Relaxed surfaces of BaTa2S4 (Pbcm)

Miller indices refer to the conventional cell with roughly a = 5.8 Å, b = 16.1 Å, c = 6.7 Å. A slab's termination, or an adsorbate's site, needn't be the most stable one. Unless it was free, the lattice is the bulk crystal's, which may come from another functional.

A (010) slab (4 Ba, 16 S and 8 Ta atoms), relaxed in r2SCAN+rVV10:
28
Lattice="5.8464 0 0 0 6.7291 0 0 0 31.4461" pbc="T T F"
Ba 1.977 1.682 8.186
S 5.814 1.682 10.281
S 2.94 3.405 10.303
S 5.838 5.047 10.276
S 2.94 6.688 10.303
Ta 1.959 1.682 11.823
Ta 4.885 3.371 11.841
Ta 1.899 5.047 11.845
Ta 4.885 6.722 11.841
S 0.068 1.682 13.374
S 2.913 3.377 13.385
S 5.792 5.047 13.406
S 2.913 6.717 13.385
Ba 4.064 1.682 15.664
Ba 1.783 5.047 15.782
S 0.054 1.682 18.04
S 2.933 0.012 18.061
S 2.933 3.353 18.061
S 5.779 5.047 18.072
Ta 0.961 0.007 19.605
Ta 3.947 1.682 19.601
Ta 0.961 3.358 19.605
Ta 3.888 5.047 19.623
S 2.906 0.041 21.143
S 2.906 3.324 21.143
S 0.009 1.682 21.17
S 0.033 5.047 21.165
Ba 3.869 5.047 23.26

A (122) slab (16 Ba, 64 S and 32 Ta atoms), relaxed in r2SCAN+rVV10:
112
Lattice="13.4908 0 0 -3.3564 16.6167 0 0 0 25.8098" pbc="T T F"
S 0.727 16.603 7.493
S 10.885 0.196 7.945
Ba 0.683 2.5 8.071
S 7.524 12.972 8.126
S -2.62 13.344 8.088
S 4.144 13.294 8.091
S 5.947 5.017 8.196
S 0.756 12.893 8.165
S 2.592 4.774 8.326
S 9.325 4.868 8.329
S -0.838 4.955 8.256
Ta -0.615 14.838 8.404
Ta 2.159 14.828 8.397
Ta 6.118 14.872 8.423
Ta 8.888 14.893 8.495
Ba 11.088 10.276 8.656
Ba 5.723 2.216 8.902
Ba 4 10.194 8.898
S -0.788 7.791 9.396
S 5.891 7.781 9.39
S 9.35 7.816 9.412
S 4.085 16.139 9.357
S -2.555 16.169 9.363
S 2.537 7.696 9.497
Ta 7.651 5.928 9.72
Ta 0.876 5.906 9.76
Ta 4.254 5.902 9.778
Ta 10.986 5.949 9.773
Ta 0.816 13.739 10.63
Ta 7.531 13.74 10.65
Ta 4.176 13.825 10.62
Ta -2.585 13.871 10.634
Ba 9.629 1.203 10.753
S 9.308 12.007 10.945
S 0.878 3.743 10.984
S 4.259 3.716 11.032
S 7.636 3.736 10.959
S 11.063 3.791 10.974
S -0.931 11.993 10.96
S 2.513 11.962 10.975
S 5.791 11.992 10.967
Ba 7.566 9.542 11.082
S 2.538 14.912 12.032
Ba 0.719 0.906 12.106
S 0.896 6.606 12.133
S 4.325 6.616 12.124
S 7.636 6.616 12.088
S -0.867 14.945 12.064
S 5.861 14.969 12.095
S 9.169 14.97 12.079
S 10.945 6.62 12.161
Ba -0.932 9.043 12.184
Ta 2.603 4.845 12.465
Ta 5.962 4.823 12.472
Ta 9.33 4.827 12.451
Ta -0.806 4.859 12.48
Ta -0.892 12.795 13.345
Ta 2.517 12.781 13.33
Ta 9.24 12.818 13.337
Ta 5.872 12.813 13.359
Ba 2.643 8.597 13.626
S 4.257 11.02 13.649
Ba 4.348 0.118 13.704
S 2.578 2.695 13.746
S 6.032 2.67 13.73
S 9.341 2.671 13.715
S 0.815 11.034 13.677
S 7.565 11.024 13.722
S 10.877 11.024 13.686
S 12.663 2.729 13.778
Ba 7.635 8.098 14.728
S 9.411 5.648 14.843
S -0.802 5.679 14.835
S 4.139 13.849 14.836
S -2.548 13.924 14.778
S 0.833 13.897 14.826
S 2.642 5.647 14.85
S 5.894 5.634 14.865
S 7.566 13.904 14.851
Ba 5.573 16.437 15.057
Ta 4.296 3.77 15.176
Ta 11.025 3.815 15.19
Ta 0.895 3.901 15.179
Ta 7.671 3.901 15.16
Ta 0.835 11.735 16.05
Ta 4.216 11.691 16.037
Ta 10.948 11.738 16.031
Ta 7.551 11.712 16.09
S -0.826 9.944 16.313
S 4.265 1.471 16.447
S 2.499 9.85 16.414
S 5.852 9.824 16.397
S 9.31 9.86 16.42
S 11.117 1.501 16.453
Ba 11.201 7.446 16.911
Ba 9.479 15.425 16.908
Ba 4.113 7.364 17.154
Ta 6.314 2.747 17.315
Ta -0.448 2.813 17.413
Ta 2.326 2.803 17.405
Ta 9.083 2.768 17.386
S 5.877 12.772 17.481
S -0.882 12.866 17.484
S 0.955 4.747 17.645
S 9.255 12.623 17.614
S 2.549 12.686 17.553
S 4.331 4.296 17.722
S 11.057 4.347 17.719
S 7.678 4.669 17.683
Ba 1.028 15.14 17.739
S 7.673 0.828 17.864
S 0.983 1.037 18.317

A (110) slab (8 Ba, 32 S and 16 Ta atoms), relaxed in r2SCAN+rVV10 with the first 24 atoms held:
56
Lattice="6.7291 0 0 0 16.6217 0 0 0 25.842" pbc="T T F"
S 0 3.222 10.994
S 3.365 3.222 10.994
S 5.047 11.56 10.967
S 1.682 11.5 11.055
Ba 5.047 0.666 11.271
Ba 5.047 8.754 11.865
S 1.682 14.435 12.047
S 0 6.127 12.085
S 3.364 6.127 12.085
S 5.047 14.423 12.153
Ta 0 12.636 12.469
Ta 3.365 12.636 12.469
Ta 0 3.986 13.373
Ta 3.365 3.986 13.373
S 1.682 2.199 13.689
S 5.047 2.187 13.795
S 0 10.495 13.757
S 3.365 10.495 13.757
Ba 1.682 7.868 13.977
Ba 1.682 15.955 14.571
S 5.047 5.122 14.787
S 0 13.399 14.848
S 3.364 13.399 14.848
S 1.682 5.061 14.875
S 5.047 4.344 8.13
S 1.682 4.681 8.125
S 5.047 8.198 8.12
Ba 1.682 10.226 8.26
S 3.381 12.661 8.295
S 6.713 12.661 8.295
Ta 3.656 6.244 8.56
Ta 6.438 6.244 8.56
Ba 1.682 1.49 8.859
S 0.011 15.56 9.394
S 3.353 15.56 9.394
S 1.682 7.435 9.643
Ta 1.682 13.681 9.75
Ta 5.047 13.724 9.772
Ta 5.047 4.986 10.654
Ta 1.682 5.052 10.662
Ta 1.682 11.635 15.188
Ta 5.047 11.569 15.18
Ta 1.682 2.898 16.07
Ta 5.047 2.94 16.092
S 5.047 9.187 16.199
S 3.376 1.061 16.448
S 6.718 1.061 16.448
Ba 5.047 15.132 16.983
Ta 0.291 10.378 17.282
Ta 3.073 10.378 17.282
S 0.016 3.96 17.547
S 3.349 3.96 17.547
Ba 5.047 6.396 17.582
S 1.682 8.424 17.722
S 5.047 11.941 17.717
S 1.682 12.278 17.712

A (131) slab (16 Ba, 64 S and 32 Ta atoms), relaxed in r2SCAN+rVV10 with the first 40 atoms held:
112
Lattice="8.9141 0 0 2.5892 20.4303 0 0 0 28.9357" pbc="T T F"
S 2.6 7.753 12.087
S 3.891 17.946 12.073
Ta 1.297 5.607 12.23
Ta 4.487 15.559 12.51
S 1.926 3.218 12.614
S 3.203 13.419 12.63
S 8.301 7.011 12.944
S 9.577 17.212 12.961
Ta 7.016 4.871 13.065
Ta 10.206 14.824 13.345
S 7.612 2.484 13.501
S 8.903 12.677 13.487
S 5.072 6.253 13.811
S 6.363 16.485 13.83
Ta 3.837 4.148 13.886
Ta 7.027 14.129 14.19
S 4.466 1.788 14.295
Ba 6.271 8.907 14.257
S 5.742 11.989 14.311
Ba 7.566 19.189 14.313
S 1.927 5.581 14.625
S 3.202 15.782 14.641
Ba 2.692 18.812 14.622
Ta 0.642 3.441 14.745
Ba 1.398 8.663 14.678
Ta 3.832 13.422 15.05
S 1.306 1.085 15.105
S 2.597 11.317 15.125
S 7.68 4.893 15.448
S 8.971 15.086 15.435
Ta 6.377 2.746 15.591
Ta 9.567 12.699 15.871
S 7.006 0.358 15.975
S 8.282 10.559 15.992
S 4.466 4.151 16.305
S 5.742 14.352 16.322
Ta 3.182 2.011 16.426
Ta 6.372 11.964 16.706
S 5.069 9.817 16.848
S 6.367 20.054 16.862
S 6.183 8.801 6.862
S 9.064 20.199 7.935
Ba 8.86 14.626 8.033
S 4.572 18.746 7.983
Ba 0.654 4.257 8.263
S 8.966 7.208 8.314
S 10.391 17.157 8.331
Ta 7.754 9.364 8.553
S 7.924 11.764 8.613
Ta 11.309 19.385 8.804
S 0.501 1.32 8.902
Ta 5.257 8.357 8.995
S 5.743 6.026 9.241
S 3.251 9.789 9.203
S 7.046 16.529 9.193
Ta 8.622 18.463 9.462
Ta 1.916 7.838 9.834
Ta 4.999 17.645 9.988
S 2.597 5.465 10.063
S 3.859 15.518 10.071
Ba 6.763 1.835 10.479
Ta 7.632 7.017 10.555
S 8.856 9.159 10.743
Ba 5.523 11.576 10.825
Ba 10.171 11.784 10.829
Ta 10.884 17.012 10.841
S 8.291 4.632 10.929
S 9.551 14.88 10.94
S 10.316 19.439 10.997
S 6.906 18.835 11.225
S 5.742 8.46 11.348
Ta 4.484 6.319 11.386
Ba 1.935 0.509 11.506
Ta 7.65 16.352 11.67
S 5.063 3.944 11.764
S 6.443 14.226 11.769
S 1.226 3.344 17.167
S 2.606 13.627 17.171
Ta 8.933 1.218 17.265
Ba 5.734 17.061 17.43
S 1.927 9.11 17.588
Ta 3.184 11.251 17.55
S 3.352 19.165 17.71
S 8.856 18.562 17.938
S 7.032 2.691 17.996
S 8.292 12.938 18.006
Ta 5.699 0.559 18.095
Ba 6.412 5.787 18.107
Ba 2.146 5.995 18.11
S 7.727 8.411 18.192
Ta 8.951 10.553 18.381
Ba 9.82 15.736 18.456
S 3.81 2.052 18.865
S 5.072 12.105 18.872
Ta 5.259 20.355 18.948
Ta 5.753 9.733 19.101
Ta 10.55 19.538 19.474
S 0.623 1.041 19.743
S 4.418 7.781 19.733
S 1.926 11.544 19.695
Ta 2.411 9.214 19.941
S 7.168 16.25 20.033
Ta 7.863 18.616 20.132
S 8.658 5.806 20.322
Ta 8.829 8.206 20.382
S 6.192 0.413 20.605
S 7.617 10.362 20.622
Ba 7.015 13.313 20.673
Ba 7.723 2.944 20.903
S 10.108 17.802 21.001
S 5.686 19.254 20.952
S 1.486 8.769 22.073

A (131) slab (16 Ba, 64 S and 32 Ta atoms), relaxed in r2SCAN+rVV10 with the first 40 atoms held:
112
Lattice="8.9141 0 0 2.5892 20.4303 0 0 0 28.9357" pbc="T T F"
S 2.6 7.753 12.087
S 3.891 17.946 12.073
Ta 1.297 5.607 12.23
Ta 4.487 15.559 12.51
S 1.926 3.218 12.614
S 3.203 13.419 12.63
S 8.301 7.011 12.944
S 9.577 17.212 12.961
Ta 7.016 4.871 13.065
Ta 10.206 14.824 13.345
S 7.612 2.484 13.501
S 8.903 12.677 13.487
S 5.072 6.253 13.811
S 6.363 16.485 13.83
Ta 3.837 4.148 13.886
Ta 7.027 14.129 14.19
S 4.466 1.788 14.295
Ba 6.271 8.907 14.257
S 5.742 11.989 14.311
Ba 7.566 19.189 14.313
S 1.927 5.581 14.625
S 3.202 15.782 14.641
Ba 2.692 18.812 14.622
Ta 0.642 3.441 14.745
Ba 1.398 8.663 14.678
Ta 3.832 13.422 15.05
S 1.306 1.085 15.105
S 2.597 11.317 15.125
S 7.68 4.893 15.448
S 8.971 15.086 15.435
Ta 6.377 2.746 15.591
Ta 9.567 12.699 15.871
S 7.006 0.358 15.975
S 8.282 10.559 15.992
S 4.466 4.151 16.305
S 5.742 14.352 16.322
Ta 3.182 2.011 16.426
Ta 6.372 11.964 16.706
S 5.069 9.817 16.848
S 6.367 20.054 16.862
S 6.17 8.829 6.871
S 9.028 20.217 7.946
Ba 8.884 14.623 8.03
S 4.566 18.813 8.046
Ba 0.648 4.273 8.259
S 8.965 7.216 8.311
S 10.4 17.165 8.323
Ta 7.759 9.369 8.547
S 7.949 11.768 8.601
Ta 11.252 19.415 8.792
S 0.485 1.34 8.904
Ta 5.253 8.355 9.002
S 5.741 6.025 9.238
S 3.249 9.793 9.202
S 7.047 16.511 9.191
Ta 8.625 18.445 9.47
Ta 1.914 7.842 9.834
Ta 5.017 17.633 9.992
S 2.595 5.469 10.063
S 3.856 15.517 10.073
Ba 6.761 1.845 10.481
Ta 7.631 7.022 10.554
S 8.848 9.164 10.744
Ba 5.537 11.57 10.816
Ba 10.175 11.78 10.831
Ta 10.881 17.018 10.838
S 8.29 4.636 10.929
S 9.554 14.881 10.941
S 10.31 19.44 10.995
S 6.909 18.822 11.23
S 5.74 8.459 11.35
Ta 4.482 6.318 11.387
Ba 1.961 0.518 11.479
Ta 7.648 16.35 11.672
S 5.061 3.944 11.764
S 6.442 14.222 11.77
S 1.226 3.348 17.165
S 2.608 13.626 17.172
Ta 8.935 1.22 17.263
Ta 3.186 11.252 17.549
Ba 5.708 17.052 17.457
S 1.929 9.111 17.586
S 3.349 19.178 17.706
S 8.862 18.56 17.941
S 7.029 2.689 17.994
S 8.293 12.934 18.007
Ta 5.702 0.552 18.098
Ba 6.408 5.79 18.104
Ba 2.132 6 18.12
S 7.735 8.407 18.191
Ta 8.952 10.548 18.382
Ba 9.822 15.725 18.454
S 3.813 2.053 18.863
S 5.074 12.102 18.873
Ta 5.241 20.368 18.944
Ta 5.755 9.728 19.101
Ta 10.548 19.555 19.465
S 0.622 1.059 19.745
S 4.42 7.777 19.734
S 1.928 11.545 19.698
Ta 2.415 9.215 19.934
S 7.184 16.231 20.031
Ta 7.92 18.586 20.144
S 8.634 5.802 20.335
Ta 8.824 8.201 20.389
S 6.183 0.405 20.612
S 7.618 10.354 20.624
Ba 7.021 13.297 20.676
Ba 7.698 2.947 20.905
S 5.692 19.187 20.889
S 10.144 17.784 20.99
S 1.498 8.742 22.065

A (112) slab (16 Ba, 64 S and 32 Ta atoms), relaxed in r2SCAN+rVV10 with the first 40 atoms held:
112
Lattice="13.4908 0 0 5.0672 15.8305 0 0 0 27.7381" pbc="T T F"
Ba 0.703 0.475 11.572
Ba 2.686 8.331 11.883
S 7.589 13.799 12.012
S 11.016 13.789 11.978
S 14.334 13.799 12.012
S 17.672 13.805 12.034
S 5.953 2.562 12.838
S 2.546 2.568 12.86
S 9.291 2.568 12.86
S 12.609 2.578 12.894
Ba 7.448 8.036 12.989
Ba 4.364 0.063 13.3
S 2.546 5.618 13.431
S 9.291 5.618 13.431
S 12.699 5.631 13.413
S 5.864 5.597 13.46
Ta 4.219 11.917 13.632
Ta 7.581 11.898 13.635
Ta 10.964 11.917 13.632
Ta 14.326 11.934 13.642
Ta 4.232 3.896 14.096
Ta 7.594 3.913 14.106
Ta 10.977 3.933 14.103
Ta 14.339 3.913 14.106
S 5.859 10.199 14.325
S 9.267 10.212 14.307
S 12.694 10.234 14.279
S 16.012 10.212 14.307
Ba 14.194 15.768 14.438
Ba 11.11 7.794 14.749
S 5.949 13.252 14.844
S 9.267 13.262 14.878
S 12.605 13.268 14.9
S 16.012 13.262 14.878
S 0.886 2.025 15.705
S 4.224 2.031 15.726
S 10.969 2.031 15.726
S 7.542 2.041 15.76
Ba 15.872 7.499 15.855
Ba 17.855 15.356 16.166
S 9.192 11.522 6.899
S 15.965 14.571 7.428
Ta 7.789 12.83 8.377
Ta 10.603 12.805 8.373
Ta 14.598 12.87 8.426
Ta 17.362 12.886 8.422
S 5.89 11.234 8.51
S 12.559 11.268 8.45
Ba 5.829 1.269 8.617
S 15.985 10.935 8.585
Ba 8.11 9.171 8.889
S 12.613 14.344 9.007
S 5.808 14.335 9.056
S 9.198 14.581 9.184
Ba 12.634 8.504 9.87
S 7.684 3.052 9.987
S 11.015 3.239 9.954
S 14.33 3.157 10.011
Ba 9.821 0.503 10.092
S 4.187 3.042 10.084
S 4.263 6.098 10.532
S 7.6 6.166 10.477
S 14.375 6.197 10.569
S 10.911 6.263 10.643
Ta 16.008 12.318 10.838
Ta 12.624 12.408 10.782
Ta 5.89 12.452 10.802
Ta 9.274 12.491 10.811
Ta 9.305 4.476 11.242
Ta 2.537 4.449 11.253
Ta 5.922 4.438 11.251
Ta 12.664 4.485 11.26
S 7.601 10.733 11.425
S 10.916 10.692 11.417
S 4.321 10.718 11.471
S 14.258 10.675 11.493
S 4.3 5.155 16.245
S 7.642 5.138 16.321
S 10.957 5.098 16.313
S 14.237 5.113 16.268
Ta 5.894 11.345 16.478
Ta 9.253 11.354 16.497
Ta 12.636 11.392 16.487
Ta 16.021 11.381 16.486
Ta 9.284 3.34 16.927
Ta 12.668 3.379 16.936
Ta 2.55 3.513 16.9
Ta 5.934 3.422 16.956
S 7.647 9.568 17.095
S 4.183 9.633 17.169
S 14.295 9.733 17.206
S 10.958 9.665 17.261
Ba 8.737 15.327 17.647
S 4.228 12.673 17.727
S 14.371 12.789 17.654
S 7.543 12.592 17.784
S 10.874 12.778 17.752
Ba 5.924 7.326 17.868
S 9.36 1.249 18.554
S 5.945 1.486 18.731
S 12.75 1.496 18.682
Ba 10.448 6.66 18.849
Ba 12.729 14.562 19.122
S 12.668 4.596 19.228
S 2.573 4.895 19.153
Ta 1.196 2.945 19.316
Ta 3.96 2.961 19.312
S 5.999 4.563 19.288
Ta 7.955 3.025 19.365
Ta 10.769 3 19.361
S 2.593 1.259 20.31
S 9.366 4.309 20.839

A (132) slab (20 Ba, 80 S and 40 Ta atoms), relaxed in r2SCAN+rVV10 with the first 48 atoms held:
140
Lattice="13.4908 0 0 1.7108 17.8503 0 0 0 28.8161" pbc="T T F"
Ta 2.559 7.918 12.076
Ta 5.942 7.904 12.062
Ta 9.305 7.918 12.076
Ta 12.688 7.937 12.08
Ba 9.159 12.181 12.342
Ba 1.008 3.1 12.618
S 2.597 5.616 12.984
S 5.935 5.615 13.006
S 9.253 5.613 13.041
S 12.68 5.615 13.006
S 11.016 0.104 13.233
S 0.843 0.102 13.268
S 4.181 0.101 13.29
S 7.589 0.102 13.268
Ba 5.77 2.616 13.656
Ba 12.821 11.386 13.932
Ta 5.93 15.65 14.198
Ta 9.292 15.63 14.194
Ta 12.675 15.65 14.198
Ta 2.546 15.663 14.213
S 4.232 13.819 14.289
S 7.57 13.8 14.302
S 10.978 13.818 14.289
S 14.405 13.848 14.27
S 2.507 8.29 14.547
S 5.935 8.319 14.527
S 9.342 8.338 14.514
S 12.68 8.319 14.527
Ta 0.875 6.475 14.604
Ta 4.237 6.488 14.618
Ta 7.621 6.508 14.622
Ta 10.983 6.488 14.618
Ba 4.092 10.752 14.884
Ba 9.432 1.671 15.16
S 0.868 4.186 15.548
S 7.613 4.186 15.548
S 11.021 4.187 15.526
S 4.185 4.184 15.583
S 4.232 16.523 15.81
S 7.66 16.525 15.775
S 10.977 16.523 15.81
S 14.315 16.522 15.832
Ba 0.703 1.187 16.198
Ba 7.753 9.957 16.474
Ta 4.225 14.201 16.736
Ta 7.608 14.22 16.74
Ta 14.353 14.22 16.74
Ta 10.97 14.234 16.754
S 4.234 2.767 7.943
S 2.54 8.699 7.942
S 6.019 8.609 8.025
S 12.595 8.826 8.023
Ba 2.476 5.826 8.326
S 9.213 2.492 8.94
S 4.4 16.75 8.908
S 7.7 16.972 9.044
S 14.383 16.989 8.997
S 11.027 16.509 9.112
S 9.283 11.059 9.208
Ba 7.667 13.92 9.153
Ta 4.16 0.829 9.282
Ba 14.142 13.864 9.393
Ta 10.697 0.577 9.545
S 2.515 11.308 9.477
Ta 7.931 0.561 9.613
Ta 4.256 9.422 9.562
Ta 14.328 9.459 9.644
S 5.959 11.354 9.595
Ta 1.16 0.572 9.656
Ba 6.316 4.455 9.672
Ta 7.507 9.421 9.719
Ta 11.112 9.522 9.74
S 12.653 11.385 9.976
S 4.266 7.047 10.428
S 7.677 7.084 10.434
S 10.992 7.181 10.396
S 0.839 7.081 10.458
S 12.558 1.741 10.695
S 6.057 1.657 10.8
S 2.809 1.83 10.908
Ba 10.785 4.267 10.877
Ba 4.162 12.803 11.469
Ta 4.275 17.131 11.606
Ta 7.614 17.121 11.646
Ta 14.312 17.137 11.596
S 9.266 15.226 11.697
S 12.707 15.217 11.747
S 2.524 15.311 11.675
S 5.971 15.267 11.664
Ta 11.009 17.025 11.658
S 4.244 9.737 12.006
S 0.949 9.737 12.068
S 7.553 9.729 12.138
S 10.975 9.742 12.165
S 2.473 12.401 16.749
S 5.938 12.395 16.652
S 9.359 12.409 16.678
S 12.668 12.401 16.81
S 0.897 6.826 17.141
S 4.205 6.921 17.069
S 7.646 6.912 17.119
Ta 2.601 5.001 17.221
Ta 9.298 5.016 17.17
Ta 12.637 5.007 17.21
Ta 5.903 5.113 17.158
S 10.942 6.871 17.152
Ba 12.75 9.335 17.347
Ba 4.417 0.021 17.939
S 12.393 2.458 17.908
S 9.145 2.631 18.016
S 2.644 2.546 18.121
S 5.921 14.957 18.42
S 2.582 15.057 18.358
S 9.235 15.054 18.382
S 12.646 15.091 18.388
S 4.259 10.753 18.84
Ta 5.8 12.616 19.076
Ta 9.406 12.717 19.097
Ba 10.597 17.683 19.144
Ta 0.551 3.716 19.16
Ta 7.27 3.727 19.203
S 10.954 10.784 19.221
Ta 2.584 12.679 19.172
Ta 4.505 3.71 19.272
S 14.397 10.83 19.339
Ta 12.657 12.716 19.254
Ba 2.771 8.274 19.423
Ta 11.042 3.458 19.534
S 7.63 11.079 19.608
S 5.885 5.629 19.704
Ba 9.246 8.217 19.663
S 2.529 5.149 19.819
S 9.212 5.166 19.772
S 5.989 1.796 19.876
S 12.512 5.388 19.908
Ba 14.436 16.312 20.49
S 4.318 13.312 20.793
S 10.894 13.529 20.791
S 10.968 1.521 20.873
S 14.372 13.439 20.875

A (221) slab (20 Ba, 80 S and 40 Ta atoms), relaxed in r2SCAN+rVV10 with the first 70 atoms held:
140
Lattice="14.6732 0 0 2.3294 16.4577 0 0 0 30.6567" pbc="T T F"
S 4.256 5.585 12.3
S 12.746 13.806 12.276
Ta 15.063 3.97 12.375
Ba 7.667 16.375 12.421
S 13.111 2.43 12.617
Ta 10.814 12.248 12.574
S 6.978 10.688 12.703
S 10.025 5.77 12.884
Ta 6.188 4.21 13.013
S 3.892 14.028 12.97
Ba 9.335 0.083 13.166
Ta 1.939 12.487 13.212
S 4.256 2.652 13.311
S 12.746 10.872 13.287
S 9.66 14.242 13.543
Ta 11.977 4.407 13.642
S 1.17 6.022 13.568
Ba 10.753 8.501 13.717
Ta 7.728 12.72 13.829
S 3.851 11.069 13.889
S 10.066 2.873 13.983
S 15.438 14.458 14.139
S 6.98 6.262 14.233
Ta 3.103 4.611 14.293
Ba 14.751 8.83 14.405
Ta 13.527 12.924 14.479
S 1.17 3.089 14.579
S 9.66 11.309 14.554
S 12.758 6.459 14.835
S 6.574 14.679 14.811
Ta 8.891 4.844 14.91
Ba 13.839 0.791 14.956
Ta 4.642 13.121 15.109
S 6.939 3.303 15.152
S 15.479 11.561 15.238
S 3.853 6.643 15.419
Ta 14.69 5.083 15.548
S 12.393 14.902 15.505
Ba 3.164 0.956 15.701
Ta 10.441 13.361 15.747
S 12.758 3.526 15.846
S 6.575 11.746 15.821
S 9.672 6.896 16.103
S 3.489 15.116 16.078
Ta 5.805 5.281 16.177
Ba 4.581 9.375 16.251
S 12.352 11.943 16.424
Ta 16.23 13.593 16.364
S 3.894 3.747 16.518
S 9.266 15.332 16.674
Ta 11.604 5.485 16.827
S 15.481 7.135 16.768
Ba 8.579 9.704 16.94
Ta 7.355 13.798 17.014
S 9.672 3.962 17.114
S 3.488 12.183 17.089
S 15.076 15.553 17.345
Ta 2.719 5.717 17.445
S 6.586 7.333 17.37
Ba 7.667 1.665 17.491
Ta 13.144 13.995 17.644
S 0.767 4.177 17.687
S 9.307 12.435 17.773
S 12.354 7.517 17.954
S 6.221 15.775 18.039
Ta 8.518 5.957 18.083
Ba 11.665 1.83 18.236
Ta 4.269 14.235 18.282
S 6.586 4.399 18.381
S 15.076 12.619 18.356
S 16.101 12.857 8.002
S 13.621 3.985 8.559
S 1.743 9.393 8.668
Ta 14.795 11.107 8.664
S 12.778 12.468 8.955
Ba 12.307 6.754 9.108
Ba 13.873 15.309 9.609
S 4.419 12.689 9.65
Ta 0.756 2.776 9.846
S 10.423 4.599 9.767
S 13.725 1.068 9.855
S 9.278 9.436 10.039
S 2.891 1.509 10.054
Ta 11.1 11.076 10.058
Ta 2.414 11.417 10.124
S 1.494 4.991 10.214
S 13.105 9.596 10.211
S 10.044 13.223 10.312
Ba 3.513 15.418 10.26
Ta 12.365 3.269 10.51
S 10.458 1.654 10.773
S 4.312 9.878 10.87
S 7.324 4.983 10.987
Ba 2.287 7.696 11.121
Ta 8.547 11.538 11.054
S 15.863 13.405 11.077
Ta 3.014 3.529 11.345
Ta 13.891 11.82 11.285
Ba 6.752 7.906 11.399
S 6.975 13.488 11.533
S 13.13 5.364 11.671
Ta 9.295 3.681 11.766
Ta 5.009 12.025 11.958
S 7.347 2.148 12.09
S 15.843 10.429 12.054
S 3.489 7.776 18.603
S 11.985 16.057 18.567
Ta 14.323 6.18 18.699
Ta 10.037 14.524 18.89
S 6.202 12.841 18.985
S 12.357 4.717 19.123
Ba 12.58 10.299 19.258
Ta 16.318 14.676 19.311
Ta 5.441 6.385 19.372
Ba 2.372 10.509 19.535
S 3.469 4.8 19.58
Ta 10.785 6.667 19.603
S 12.008 13.222 19.67
S 15.02 8.327 19.787
S 6.544 0.094 19.884
Ta 6.967 14.936 20.147
S 9.289 4.982 20.345
Ba 1.145 2.786 20.397
S 6.227 8.609 20.445
S 3.165 13.214 20.443
Ta 2.245 6.788 20.533
S 14.112 0.238 20.602
Ta 8.232 7.128 20.599
S 10.054 8.769 20.618
S 3.278 0.679 20.801
Ta 3.902 15.429 20.811
S 8.91 13.606 20.889
Ba 5.459 2.895 21.048
S 14.913 5.516 21.007
Ba 7.025 11.45 21.549
S 6.554 5.737 21.702
Ta 4.537 7.098 21.993
S 2.916 8.812 21.989
S 5.711 14.22 22.098
S 3.231 5.348 22.654
